Relaxed structures from a DFT study of an O vacancy holding one H in amorphous In-Ga-Zn oxide (In:Ga:Zn = 1:3:6)

They can include metastable forms and reference structures, such as a clean host or a free molecule. Learned potentials proposed many of the starting structures, and made any amorphous part.

A periodic cell (Ga21HIn7O83Zn42, charge +1), relaxed in r2SCAN:
154
Lattice="12.4301 0 0 0 12.4301 0 0 0 12.4301" pbc="T T T"
Ga 8.194 9.541 0.061
O 0.581 4.324 0.273
Ga 3.666 8.78 0.334
Zn 5.654 11.452 0.295
Zn 6.306 6.844 0.391
Zn 3.35 1.494 0.458
Zn 5.17 4.072 0.901
O 3.537 5.202 0.906
O 7.56 11.076 0.919
O 5.088 9.756 1.012
Zn 11.376 3.463 1.149
Ga 8.812 12.41 1.17
Zn 11.289 8.579 1.33
O 9.364 8.924 1.308
O 4.499 0.208 1.363
Ga 1.978 4.337 1.428
O 11.505 6.56 1.494
Zn 9.572 5.915 1.711
O 0.639 9.872 1.687
O 2.791 8.132 1.796
O 10.613 12.115 1.841
O 2.591 2.667 1.854
O 7.877 1.204 2.126
O 9.672 3.937 2.064
O 5.774 6.387 2.146
Zn 5.984 1.035 2.297
O 5.784 3.024 2.392
Zn 0.085 11.57 2.537
Zn 7.912 3.133 2.556
O 1.678 0.216 2.667
O 12.305 2.942 2.828
In 3.66 6.455 2.762
O 1.676 5.436 2.895
Zn 5.171 9.416 2.866
Zn 3.511 12.128 3.012
Ga 1.362 1.944 3.127
Zn 0.171 6.799 3.074
Ga 1.877 9.28 3.061
O 8.511 6.686 3.32
In 9.066 8.878 3.352
O 11.092 8.295 3.475
Ga 6.562 7.139 3.588
O 3.452 10.281 3.599
Zn 10.61 3.279 3.697
O 7.023 9.012 3.841
Zn 10.24 12.412 3.762
O 4.63 7.856 4.035
O 4.911 0.708 4.082
In 4.636 2.935 4.162
O 1.471 7.804 4.179
O 0.721 10.442 4.209
O 7.539 3.744 4.368
O 4.076 4.953 4.4
O 12.111 0.498 4.542
O 9.725 1.716 4.462
O 2.402 2.609 4.581
Zn 2.107 4.544 4.573
O 9.777 10.631 4.592
O 10.567 4.686 5.061
In 8.509 5.392 5.095
Zn 3.801 9.254 5.235
In 11.563 9.373 5.162
Zn 8.018 2.182 5.363
O 6.698 6.637 5.386
Ga 0.869 11.845 5.407
O 7.421 0.339 5.655
Ga 5.626 0.527 5.83
Zn 11.017 1.425 5.86
Zn 4.962 5.836 5.934
Zn 6.938 8.549 5.916
O 1.011 5.108 5.997
Zn 1.483 7.007 5.982
O 5.295 2.347 6.144
H 9.747 8.275 6.059
Zn 8.649 11.354 6.077
O 2.136 0.314 6.319
Ga 11.83 4.39 6.332
Zn 2.084 2.224 6.496
O 12.279 7.96 6.623
O 5.215 9.067 6.586
O 12.28 10.858 6.708
O 2.615 9.691 6.78
O 12.189 2.603 6.878
O 3.277 6.497 6.874
O 10.014 0.223 7.13
O 8.696 5.891 7.116
O 7.802 9.906 7.104
O 8.421 2.799 7.177
O 5.028 11.99 7.293
In 10.419 7.122 7.361
Zn 3.086 11.509 7.434
O 3.106 3.457 7.588
O 5.612 4.955 7.603
Zn 3.873 8.21 7.64
Zn 0.9 9.368 7.604
Ga 5.021 3.232 7.741
O 11.14 5.118 7.922
Zn 5.981 10.338 7.862
Ga 8.775 1.302 8.132
Ga 11.3 11.659 8.089
Zn 9.191 4.22 8.216
Ga 2.858 5.215 8.221
Zn 7.062 6.016 8.358
Ga 11.855 2.164 8.706
O 1.319 6.181 8.768
O 7.574 0.239 8.913
O 10.446 10.307 8.854
O 12.415 0.437 8.954
O 6.834 7.839 8.991
In 8.538 9.263 8.985
O 10.065 2.286 9.22
Zn 5.205 0.113 9.275
O 5.195 2.203 9.311
O 9.974 7.75 9.315
Ga 12.341 5.159 9.378
O 3.416 8.256 9.434
O 3.139 11.905 9.358
O 0.717 9.082 9.45
O 0.439 3.406 9.567
O 8.298 5.138 9.704
O 5.482 10.137 9.783
O 3.516 4.838 9.911
Ga 1.742 7.649 9.942
Zn 3.465 10.131 10.029
Zn 11.299 9.117 10.125
Zn 1.542 0.122 10.298
Zn 3.519 2.995 10.381
Ga 5.867 8.424 10.466
Zn 9.645 6.399 10.686
Zn 7.978 11.995 10.651
O 11.478 5.846 10.766
O 8.573 10.193 10.814
Ga 6.135 2.024 11.033
O 6.072 0.171 11.15
O 2.239 1.75 11.219
Zn 9.612 2.175 11.157
O 7.768 2.806 11.349
Zn 0.658 2.838 11.442
Ga 7.696 4.67 11.402
Zn 3.565 5.947 11.48
O 1.817 6.947 11.601
O 4.646 7.606 11.688
O 0.422 11.768 11.709
O 7.161 8.2 11.825
O 2.617 9.918 11.78
O 9.364 0.338 11.858
O 6.043 5.126 11.942
O 11.877 8.905 11.918
O 4.72 2.652 11.994
O 11.337 2.196 12.081
Ga 0.842 10.062 12.244
Zn 11.324 0.227 12.337
O 8.853 5.769 12.335
Zn 0.132 6.301 12.3

A periodic cell (Ga21HIn7O83Zn42, charge +1), relaxed in HSE06:
154
Lattice="12.4301 0 0 0 12.4301 0 0 0 12.4301" pbc="T T T"
Ga 8.188 9.547 0.068
O 0.582 4.321 0.277
Ga 3.67 8.783 0.331
Zn 5.648 11.458 0.301
Zn 3.366 1.494 0.439
Zn 6.285 6.835 0.388
Zn 5.169 4.061 0.893
O 3.549 5.209 0.898
O 7.556 11.088 0.905
O 5.083 9.758 1.011
Zn 11.397 3.432 1.165
Ga 8.808 12.414 1.162
Zn 11.279 8.592 1.329
O 9.359 8.954 1.322
O 4.502 0.214 1.372
Ga 1.993 4.351 1.409
O 11.513 6.581 1.491
Zn 9.586 5.902 1.703
O 0.649 9.892 1.706
O 2.579 2.671 1.812
O 2.808 8.138 1.799
O 10.598 12.114 1.844
O 7.875 1.201 2.118
O 9.688 3.93 2.066
O 5.764 6.414 2.153
Zn 5.981 1.046 2.315
O 5.781 3.031 2.404
Zn 7.929 3.121 2.567
Zn 0.091 11.579 2.585
O 1.685 0.224 2.727
O 12.318 2.927 2.85
In 3.666 6.462 2.761
O 1.697 5.436 2.879
Zn 5.154 9.4 2.861
Zn 3.523 12.133 3.027
Ga 1.399 1.966 3.108
Zn 0.18 6.8 3.068
Ga 1.883 9.279 3.064
O 8.509 6.68 3.319
In 9.065 8.863 3.354
O 11.081 8.298 3.487
Ga 6.566 7.139 3.593
O 3.453 10.28 3.603
Zn 10.614 3.278 3.702
O 7.033 9.002 3.843
Zn 10.202 12.398 3.761
O 4.628 7.855 4.042
O 4.919 0.723 4.098
In 4.673 2.954 4.18
O 1.485 7.794 4.165
O 0.727 10.415 4.238
O 7.549 3.745 4.373
O 4.091 4.956 4.395
O 12.063 0.428 4.55
O 9.723 1.716 4.458
O 2.44 2.618 4.562
Zn 2.125 4.548 4.559
O 9.757 10.61 4.6
O 10.556 4.686 5.061
In 8.509 5.395 5.087
Zn 3.797 9.254 5.24
In 11.547 9.378 5.161
Zn 8.033 2.185 5.377
O 6.703 6.637 5.383
Ga 0.852 11.828 5.419
O 7.421 0.339 5.653
Ga 5.635 0.535 5.839
Zn 11.008 1.403 5.857
Zn 4.962 5.847 5.932
Zn 6.926 8.559 5.909
O 0.995 5.102 5.959
Zn 1.465 6.997 5.971
H 9.728 8.28 6.072
Zn 8.64 11.35 6.09
O 5.303 2.354 6.151
O 2.113 0.31 6.318
Ga 11.823 4.388 6.321
Zn 2.128 2.218 6.471
O 12.26 7.957 6.603
O 5.207 9.062 6.595
O 12.262 10.848 6.721
O 2.609 9.69 6.785
O 12.158 2.605 6.867
O 3.271 6.495 6.871
O 10.009 0.219 7.143
O 8.702 5.889 7.102
O 7.795 9.905 7.122
O 8.428 2.795 7.185
O 5.027 11.993 7.29
In 10.414 7.119 7.355
Zn 3.084 11.514 7.427
O 3.116 3.462 7.581
O 5.611 4.963 7.606
Zn 3.854 8.209 7.642
Zn 0.886 9.356 7.593
Ga 5.027 3.243 7.743
O 11.146 5.128 7.906
Zn 5.972 10.332 7.866
Ga 8.784 1.308 8.144
Ga 11.293 11.659 8.099
Zn 9.193 4.225 8.206
Ga 2.871 5.218 8.22
Zn 7.069 6.024 8.359
Ga 11.853 2.164 8.691
O 1.326 6.167 8.761
O 7.579 0.269 8.929
O 12.41 0.442 8.947
O 10.432 10.334 8.892
O 6.856 7.844 9.012
In 8.55 9.263 8.982
O 10.073 2.286 9.22
Zn 5.167 0.115 9.285
O 5.196 2.208 9.304
O 9.978 7.757 9.296
Ga 12.344 5.157 9.359
O 3.391 8.249 9.43
O 0.702 9.057 9.434
O 3.13 11.889 9.355
O 0.422 3.406 9.56
O 8.301 5.136 9.699
O 5.469 10.125 9.784
O 3.521 4.842 9.906
Ga 1.728 7.638 9.937
Zn 3.457 10.114 10.036
Zn 11.304 9.119 10.129
Zn 1.537 0.131 10.295
Zn 3.535 2.997 10.377
Ga 5.894 8.437 10.48
O 11.492 5.862 10.739
Zn 9.655 6.388 10.664
Zn 7.967 11.987 10.651
O 8.53 10.176 10.808
Ga 6.147 2.02 11.014
O 6.057 0.175 11.142
O 2.241 1.761 11.206
Zn 9.62 2.16 11.152
O 7.773 2.806 11.333
Zn 0.652 2.843 11.434
Ga 7.711 4.666 11.399
Zn 3.56 5.963 11.47
O 1.808 6.938 11.591
O 4.648 7.618 11.675
O 0.432 11.78 11.723
O 2.609 9.91 11.787
O 9.363 0.331 11.854
O 7.156 8.203 11.855
O 11.876 8.941 11.93
O 4.738 2.647 11.981
O 6.069 5.116 11.954
O 11.341 2.188 12.088
O 8.878 5.751 12.321
Zn 0.125 6.287 12.292
Ga 0.844 10.081 12.266
Zn 11.321 0.222 12.352

A periodic cell (Ga21In7O84Zn42), relaxed in r2SCAN:
154
Lattice="12.4301 0 0 0 12.4301 0 0 0 12.4301" pbc="T T T"
Ga 8.194 9.537 0.138
O 0.579 4.329 0.257
Ga 3.666 8.79 0.341
Zn 5.651 11.461 0.304
Zn 6.275 6.848 0.428
Zn 3.365 1.51 0.468
Zn 5.172 4.093 0.925
O 3.516 5.194 0.901
O 7.554 11.103 0.937
O 5.075 9.775 1.024
Zn 11.383 3.458 1.133
Ga 8.827 12.414 1.188
Zn 11.28 8.59 1.336
O 4.506 0.221 1.379
Ga 1.963 4.323 1.429
O 9.363 8.943 1.388
O 11.511 6.551 1.473
Zn 9.582 5.909 1.673
O 0.69 9.903 1.694
O 2.775 8.137 1.785
O 10.646 12.155 1.826
O 2.58 2.658 1.866
O 9.683 3.924 2.039
O 7.896 1.21 2.147
O 5.732 6.338 2.157
Zn 6.002 1.036 2.312
O 5.784 3.022 2.404
Zn 7.921 3.145 2.565
Zn 0.087 11.551 2.571
O 1.691 0.198 2.684
O 12.306 2.93 2.814
In 3.612 6.463 2.773
O 1.647 5.415 2.893
Zn 5.23 9.443 2.881
Zn 3.524 12.114 3.023
Ga 1.351 1.921 3.145
Zn 0.172 6.824 3.077
Ga 1.892 9.283 3.096
O 8.48 6.619 3.233
O 11.207 8.329 3.414
In 9.104 8.735 3.471
Ga 6.516 7.141 3.589
O 3.48 10.275 3.63
Zn 10.256 0.04 3.741
Zn 10.621 3.316 3.69
O 7.022 8.994 3.79
O 4.632 7.838 4.013
O 4.925 0.706 4.092
In 4.625 2.93 4.168
O 1.579 7.755 4.169
O 0.698 10.402 4.245
O 7.573 3.756 4.37
O 4.06 4.942 4.405
O 12.157 0.52 4.548
O 9.76 1.757 4.479
O 2.393 2.599 4.593
Zn 2.099 4.538 4.576
O 9.789 10.741 4.551
O 10.586 4.724 5.049
In 8.524 5.445 5.064
In 11.417 9.395 5.189
Zn 3.909 9.221 5.25
Zn 8.038 2.205 5.369
O 6.702 6.604 5.363
Ga 0.869 11.816 5.416
O 7.443 0.365 5.67
O 9.412 8.222 5.702
Ga 5.647 0.528 5.837
Zn 11.041 1.415 5.871
Zn 4.974 5.849 5.919
O 1.016 5.118 6.003
Zn 1.468 7.021 5.977
Zn 7.262 8.501 5.966
Zn 8.672 11.364 6.056
O 5.295 2.346 6.151
O 2.135 0.293 6.331
Ga 11.833 4.4 6.328
Zn 2.069 2.209 6.506
O 12.208 7.964 6.598
O 5.367 8.96 6.558
O 12.275 10.851 6.734
O 2.685 9.662 6.783
O 12.209 2.614 6.877
O 3.287 6.501 6.863
O 8.661 5.834 7.126
O 10.043 0.236 7.158
O 8.413 2.786 7.193
O 7.824 10.038 7.212
In 10.341 7.114 7.263
O 5.046 11.97 7.286
Zn 3.103 11.497 7.437
Zn 0.926 9.341 7.544
O 3.103 3.447 7.59
O 5.584 4.963 7.619
Zn 3.977 8.182 7.632
Ga 5.019 3.23 7.745
Zn 5.975 10.291 7.842
O 11.131 5.119 7.908
Ga 8.787 1.298 8.146
Ga 11.331 11.673 8.124
Zn 9.19 4.21 8.216
Ga 2.88 5.217 8.208
Zn 7.05 6.018 8.362
Ga 11.868 2.187 8.709
O 1.337 6.188 8.735
O 7.567 0.305 8.981
O 0.024 0.469 8.954
O 6.879 7.836 9.038
In 8.573 9.313 9.022
O 10.468 10.385 8.976
O 10.079 2.296 9.226
O 9.99 7.77 9.245
Zn 5.261 0.098 9.266
O 5.197 2.202 9.316
Ga 12.344 5.192 9.345
O 3.444 8.246 9.409
O 0.741 9.071 9.401
O 3.16 11.899 9.357
O 0.444 3.44 9.56
O 8.291 5.131 9.701
O 5.497 10.134 9.786
O 3.521 4.845 9.909
Ga 1.769 7.648 9.912
Zn 3.484 10.118 10.015
Zn 11.346 9.082 10.113
Zn 1.57 0.126 10.297
Zn 3.536 3.004 10.386
Ga 5.904 8.436 10.498
Zn 9.649 6.405 10.621
O 11.498 5.909 10.728
Zn 7.979 11.99 10.69
O 8.539 10.183 10.875
Ga 6.142 2.026 11.035
O 6.064 0.176 11.169
O 2.253 1.76 11.22
Zn 9.613 2.177 11.159
O 7.771 2.812 11.361
Zn 0.671 2.851 11.424
Ga 7.704 4.679 11.406
Zn 3.564 5.952 11.483
O 1.822 6.95 11.573
O 4.648 7.615 11.693
O 0.44 11.776 11.7
O 2.625 9.913 11.761
O 9.372 0.347 11.873
O 7.156 8.201 11.893
O 11.895 8.917 11.928
O 4.734 2.666 12.003
O 6.055 5.133 11.956
O 11.352 2.2 12.058
Zn 11.342 0.234 12.337
O 8.9 5.764 12.29
Zn 0.137 6.319 12.287
Ga 0.859 10.077 12.259

A periodic cell (Ga21HIn7O83Zn42, net moment 1 μB), relaxed in r2SCAN:
154
Lattice="12.4301 0 0 0 12.4301 0 0 0 12.4301" pbc="T T T"
Ga 8.175 9.534 0.151
O 0.55 4.348 0.265
Ga 3.638 8.779 0.31
Zn 5.627 11.464 0.297
Zn 6.263 6.829 0.417
Zn 3.341 1.489 0.488
Zn 5.134 4.106 0.871
O 3.487 5.201 0.891
O 5.049 9.771 0.96
O 7.531 11.09 0.954
Zn 11.35 3.472 1.121
Ga 8.818 12.387 1.207
O 4.507 0.224 1.403
Ga 1.937 4.328 1.435
Zn 11.256 8.595 1.387
O 9.341 8.941 1.419
O 11.489 6.565 1.51
Zn 9.552 5.917 1.719
O 0.64 9.887 1.722
O 2.519 2.653 1.819
O 2.777 8.152 1.784
O 10.63 12.111 1.854
O 9.661 3.933 2.078
O 5.705 6.307 2.142
O 7.913 1.17 2.202
Zn 6.008 1.035 2.298
O 5.907 3.051 2.275
Zn 7.944 3.128 2.491
Zn 0.104 11.593 2.558
O 1.707 0.21 2.704
O 12.258 2.889 2.763
In 3.595 6.45 2.759
Zn 5.179 9.465 2.824
O 1.661 5.413 2.92
Ga 1.34 1.942 3.138
Zn 0.165 6.803 3.095
Ga 1.918 9.309 3.075
Zn 3.552 12.212 3.106
O 8.441 6.587 3.278
O 11.099 8.266 3.522
In 9.024 8.769 3.487
Ga 6.469 7.134 3.57
O 3.505 10.316 3.617
Zn 10.639 3.274 3.697
O 6.917 8.994 3.661
Zn 10.238 12.405 3.774
O 4.576 7.818 4.019
O 4.996 0.821 4.108
O 1.505 7.81 4.156
O 0.779 10.457 4.237
In 5.203 3.151 4.255
O 7.406 3.665 4.401
O 4.106 4.911 4.421
O 9.747 1.718 4.469
O 12.111 0.479 4.554
O 2.215 2.581 4.629
Zn 2.157 4.476 4.592
O 9.812 10.657 4.635
O 10.484 4.628 5.089
In 8.45 5.381 5.086
In 11.588 9.44 5.139
Zn 3.893 9.234 5.233
O 6.634 6.551 5.333
Zn 8.085 2.135 5.394
H 8.784 8.262 5.441
Ga 0.905 11.874 5.421
O 7.448 0.32 5.698
Ga 5.651 0.535 5.86
Zn 11.038 1.421 5.875
O 0.963 5.142 5.934
Zn 7.142 8.491 5.923
Zn 4.912 5.892 5.963
Zn 1.458 7.02 5.951
Zn 8.689 11.346 6.132
O 5.373 2.353 6.239
O 2.189 0.299 6.339
Ga 11.806 4.399 6.329
Zn 2.105 2.215 6.498
O 12.235 8.006 6.586
O 5.346 8.96 6.556
O 12.323 10.886 6.74
O 2.695 9.666 6.783
O 12.168 2.618 6.899
O 3.243 6.501 6.883
O 8.67 5.925 7.109
O 10.037 0.235 7.17
O 8.464 2.809 7.179
O 7.831 9.986 7.227
O 5.056 11.958 7.299
In 10.415 7.129 7.418
Zn 3.113 11.491 7.457
O 3.103 3.464 7.593
O 5.591 4.985 7.638
Zn 3.938 8.196 7.635
Zn 0.942 9.364 7.572
Ga 5.011 3.261 7.798
O 11.123 5.093 7.944
Zn 5.986 10.279 7.861
Ga 11.334 11.669 8.124
Ga 8.798 1.321 8.164
Zn 9.201 4.242 8.217
Ga 2.83 5.214 8.229
Zn 7.053 6.034 8.383
Ga 11.862 2.18 8.723
O 1.289 6.181 8.764
O 7.566 0.334 8.991
O 0.015 0.461 8.972
O 6.861 7.843 9.05
In 8.573 9.281 9.049
O 10.459 10.38 8.969
Zn 5.244 0.1 9.274
O 5.175 2.203 9.341
O 10.075 2.295 9.253
Ga 12.326 5.153 9.4
O 9.992 7.768 9.402
O 3.409 8.249 9.412
O 0.715 9.085 9.422
O 3.15 11.902 9.371
O 0.46 3.413 9.583
O 8.297 5.135 9.707
O 5.477 10.129 9.792
O 3.485 4.827 9.916
Ga 1.736 7.654 9.923
Zn 3.465 10.12 10.023
Zn 11.329 9.128 10.162
Zn 1.546 0.113 10.312
Zn 3.494 2.983 10.4
Ga 5.893 8.438 10.512
Zn 9.633 6.404 10.728
Zn 7.973 11.991 10.688
O 11.459 5.823 10.791
O 8.529 10.186 10.89
Ga 6.119 2.02 11.049
O 6.056 0.17 11.171
O 2.227 1.736 11.238
Zn 9.591 2.171 11.173
O 7.748 2.807 11.383
Ga 7.67 4.67 11.396
Zn 0.659 2.841 11.46
Zn 3.543 5.951 11.471
O 1.802 6.962 11.587
O 4.631 7.604 11.68
O 0.409 11.762 11.721
O 2.584 9.912 11.76
O 9.353 0.342 11.895
O 6.01 5.145 11.89
O 7.151 8.191 11.9
O 4.7 2.65 12.006
O 11.877 8.888 11.965
O 11.329 2.195 12.069
O 8.832 5.742 12.35
Zn 0.115 6.337 12.308
Ga 0.828 10.065 12.281
Zn 11.319 0.234 12.353

A periodic cell (Ga21HIn7O83Zn42, net moment 1 μB), relaxed in HSE06:
154
Lattice="12.4301 0 0 0 12.4301 0 0 0 12.4301" pbc="T T T"
Ga 8.164 9.536 0.157
O 0.558 4.341 0.274
Ga 3.641 8.782 0.303
Zn 5.624 11.474 0.304
Zn 6.237 6.819 0.409
Zn 3.353 1.497 0.481
Zn 5.141 4.095 0.865
O 3.498 5.196 0.886
O 7.53 11.1 0.941
O 5.04 9.777 0.954
Zn 11.366 3.444 1.132
Ga 8.818 12.385 1.202
O 4.513 0.233 1.413
Ga 1.953 4.329 1.428
Zn 11.24 8.598 1.383
O 9.33 8.964 1.43
O 11.494 6.577 1.507
Zn 9.558 5.905 1.71
O 0.658 9.9 1.735
O 2.512 2.65 1.809
O 2.798 8.156 1.784
O 10.62 12.106 1.859
O 9.67 3.927 2.075
O 5.691 6.325 2.147
O 7.914 1.162 2.196
Zn 6.007 1.046 2.325
O 5.915 3.059 2.29
Zn 7.959 3.112 2.499
Zn 0.113 11.588 2.595
O 1.71 0.212 2.739
O 12.259 2.873 2.775
In 3.598 6.455 2.756
Zn 5.163 9.446 2.815
O 1.683 5.412 2.908
Ga 1.35 1.946 3.134
Zn 0.171 6.807 3.088
Ga 1.923 9.305 3.077
Zn 3.559 12.213 3.112
O 8.439 6.58 3.273
O 11.089 8.274 3.523
In 9.017 8.76 3.488
Ga 6.468 7.134 3.568
O 6.91 8.985 3.643
O 3.504 10.312 3.62
Zn 10.637 3.274 3.698
Zn 10.223 12.394 3.777
O 4.567 7.81 4.026
O 5.001 0.835 4.125
O 1.52 7.798 4.134
In 5.247 3.172 4.266
O 0.774 10.432 4.262
O 7.425 3.668 4.409
O 4.12 4.896 4.419
O 9.753 1.716 4.469
O 12.088 0.437 4.563
O 2.195 2.583 4.63
Zn 2.167 4.473 4.58
O 9.807 10.645 4.647
O 10.476 4.628 5.086
In 8.453 5.395 5.079
In 11.572 9.426 5.147
Zn 3.893 9.237 5.236
O 6.633 6.547 5.322
Zn 8.104 2.136 5.409
H 8.773 8.274 5.413
Ga 0.887 11.853 5.436
O 7.45 0.32 5.696
Ga 5.663 0.549 5.869
Zn 11.036 1.406 5.877
O 0.949 5.138 5.901
Zn 1.456 7.01 5.936
Zn 7.125 8.498 5.913
Zn 4.91 5.893 5.957
Zn 8.685 11.343 6.141
O 5.389 2.368 6.239
O 2.161 0.294 6.346
Ga 11.798 4.41 6.321
Zn 2.113 2.211 6.49
O 12.272 8.013 6.57
O 5.34 8.962 6.564
O 2.698 9.673 6.79
O 12.306 10.88 6.757
O 12.142 2.629 6.895
O 3.242 6.498 6.881
O 8.658 5.919 7.095
O 10.039 0.235 7.183
O 8.484 2.804 7.187
O 7.834 9.984 7.243
O 5.059 11.969 7.299
In 10.396 7.159 7.39
Zn 3.117 11.501 7.447
O 3.107 3.466 7.592
O 5.58 4.991 7.644
Zn 3.922 8.197 7.635
Zn 0.938 9.363 7.57
Ga 5.011 3.268 7.795
O 11.121 5.117 7.926
Zn 5.988 10.282 7.861
Ga 11.329 11.669 8.138
Ga 8.815 1.328 8.178
Zn 9.201 4.261 8.197
Ga 2.846 5.217 8.231
Zn 7.053 6.041 8.384
Ga 11.86 2.183 8.713
O 1.3 6.168 8.762
O 7.581 0.368 9.012
O 0.013 0.468 8.967
In 8.589 9.278 9.046
O 10.448 10.413 9.017
O 6.879 7.848 9.068
Zn 5.192 0.098 9.291
O 5.173 2.207 9.333
O 10.087 2.292 9.258
Ga 12.323 5.157 9.374
O 9.998 7.774 9.394
O 3.387 8.24 9.407
O 0.71 9.072 9.419
O 3.141 11.889 9.37
O 0.443 3.418 9.574
O 8.296 5.132 9.702
O 5.46 10.117 9.786
O 3.49 4.83 9.916
Ga 1.724 7.645 9.919
Zn 3.453 10.102 10.026
Zn 11.334 9.124 10.164
Zn 1.543 0.125 10.315
Zn 3.513 2.988 10.4
Ga 5.916 8.451 10.522
Zn 9.644 6.387 10.704
Zn 7.966 11.983 10.688
O 11.474 5.829 10.77
O 8.477 10.168 10.882
Ga 6.132 2.014 11.028
O 6.04 0.171 11.161
O 2.23 1.751 11.231
Zn 9.595 2.155 11.168
O 7.752 2.807 11.37
Zn 0.652 2.85 11.447
Ga 7.684 4.667 11.392
Zn 3.534 5.962 11.468
O 1.793 6.957 11.581
O 4.631 7.614 11.666
O 0.42 11.773 11.736
O 2.576 9.903 11.763
O 9.354 0.333 11.895
O 6.032 5.134 11.9
O 7.139 8.194 11.928
O 4.721 2.641 11.997
O 11.87 8.924 11.978
O 11.332 2.188 12.072
O 8.854 5.726 12.335
Zn 0.112 6.314 12.303
Ga 0.83 10.078 12.298
Zn 11.318 0.23 12.366

A periodic cell (Ga21HIn7O83Zn42, charge -1), relaxed in r2SCAN:
154
Lattice="12.4301 0 0 0 12.4301 0 0 0 12.4301" pbc="T T T"
O 0.562 4.324 0.236
Ga 3.634 8.75 0.227
Ga 8.151 9.514 0.152
Zn 5.633 11.458 0.243
Zn 6.215 6.799 0.416
Zn 3.364 1.465 0.453
O 5.041 9.763 0.85
Zn 5.144 4.098 0.863
O 3.487 5.175 0.857
O 7.524 11.082 0.946
Zn 11.366 3.449 1.093
Ga 8.83 12.356 1.188
O 4.521 0.205 1.383
Ga 1.954 4.281 1.397
Zn 11.284 8.574 1.385
O 9.383 8.972 1.377
O 11.506 6.536 1.483
Zn 9.572 5.89 1.698
O 2.815 8.157 1.731
O 0.654 9.875 1.714
O 2.528 2.605 1.79
O 10.635 12.09 1.839
O 9.683 3.9 2.054
O 5.664 6.245 2.132
O 7.932 1.147 2.184
O 5.925 3.021 2.249
Zn 6.029 1.004 2.277
Zn 7.964 3.104 2.465
Zn 0.09 11.534 2.622
O 1.71 0.15 2.688
O 12.262 2.819 2.726
Zn 5.14 9.443 2.719
In 3.548 6.454 2.763
O 1.65 5.339 2.885
Ga 1.348 1.884 3.105
Zn 0.168 6.772 3.076
Ga 1.922 9.281 3.056
Zn 3.562 12.199 3.087
O 8.454 6.558 3.232
In 9.017 8.773 3.434
O 6.901 8.961 3.392
Ga 6.464 7.132 3.513
O 11.113 8.236 3.505
O 3.507 10.3 3.578
Zn 10.662 3.243 3.673
Zn 10.227 12.361 3.765
O 1.631 7.696 4.039
O 4.585 7.815 3.993
O 5.02 0.794 4.088
In 5.238 3.136 4.229
O 0.747 10.339 4.275
O 9.778 1.689 4.45
O 7.432 3.643 4.372
O 4.106 4.87 4.398
O 12.118 0.397 4.536
Zn 2.166 4.407 4.546
O 2.222 2.517 4.597
O 9.802 10.629 4.609
O 10.511 4.615 5.039
In 8.468 5.38 5.051
Zn 3.939 9.238 5.2
In 11.528 9.297 5.249
O 6.625 6.518 5.267
H 8.608 8.318 5.277
Zn 8.121 2.124 5.374
Ga 0.887 11.776 5.436
O 7.482 0.307 5.675
Ga 5.688 0.522 5.839
Zn 11.073 1.384 5.852
O 1.018 5.081 5.917
Zn 4.942 5.838 5.935
Zn 1.59 6.96 5.876
Zn 7.143 8.424 5.965
Zn 8.711 11.315 6.115
O 5.408 2.339 6.213
O 2.155 0.274 6.319
Ga 11.819 4.424 6.3
Zn 2.047 2.197 6.473
O 5.388 8.949 6.539
O 0.123 7.967 6.57
O 2.79 9.704 6.761
O 12.325 10.844 6.786
O 12.187 2.615 6.86
O 3.307 6.463 6.869
O 8.541 2.808 7.14
O 8.639 5.918 7.066
O 10.069 0.213 7.162
O 7.85 10.001 7.25
In 10.399 7.292 7.287
O 5.091 11.959 7.286
Zn 3.143 11.524 7.433
O 3.106 3.428 7.562
O 5.614 4.949 7.617
Zn 3.968 8.179 7.602
Zn 1.047 9.351 7.566
Ga 5.013 3.236 7.771
O 11.121 5.129 7.887
Zn 6.007 10.27 7.864
Ga 8.845 1.327 8.142
Zn 9.226 4.293 8.148
Ga 2.839 5.181 8.203
Ga 11.355 11.653 8.152
Zn 7.07 6.02 8.361
Ga 11.887 2.178 8.687
O 1.322 6.157 8.757
O 0.057 0.468 8.949
O 7.586 0.393 8.985
O 6.89 7.832 9.034
In 8.636 9.267 9.03
O 10.454 10.482 9.133
O 10.113 2.273 9.242
Zn 5.243 0.093 9.263
O 5.18 2.191 9.319
Ga 12.312 5.167 9.335
O 10.039 7.77 9.416
O 3.404 8.237 9.366
O 0.753 9.108 9.426
O 3.171 11.905 9.356
O 0.473 3.426 9.535
O 8.316 5.121 9.683
O 5.467 10.107 9.775
O 3.516 4.8 9.884
Ga 1.742 7.642 9.894
Zn 3.462 10.102 9.976
Zn 11.369 9.101 10.151
Zn 1.558 0.102 10.296
Zn 3.512 2.965 10.381
Ga 5.952 8.437 10.508
Zn 7.997 11.989 10.644
Zn 9.661 6.396 10.7
O 11.485 5.795 10.768
O 8.371 10.153 10.861
Ga 6.142 2.017 11.019
O 6.064 0.169 11.138
Zn 9.608 2.142 11.147
O 2.236 1.732 11.214
Zn 0.659 2.842 11.404
O 7.771 2.791 11.367
Ga 7.703 4.659 11.374
Zn 3.546 5.923 11.437
O 1.827 6.957 11.565
O 4.647 7.573 11.621
O 2.581 9.909 11.713
O 0.424 11.755 11.708
O 9.368 0.311 11.876
O 6.039 5.114 11.878
O 7.165 8.13 11.925
O 11.346 2.173 12.041
O 4.72 2.635 11.986
O 11.913 8.856 11.964
O 8.893 5.693 12.32
Zn 0.136 6.321 12.279
Ga 0.839 10.059 12.271
Zn 11.337 0.218 12.36
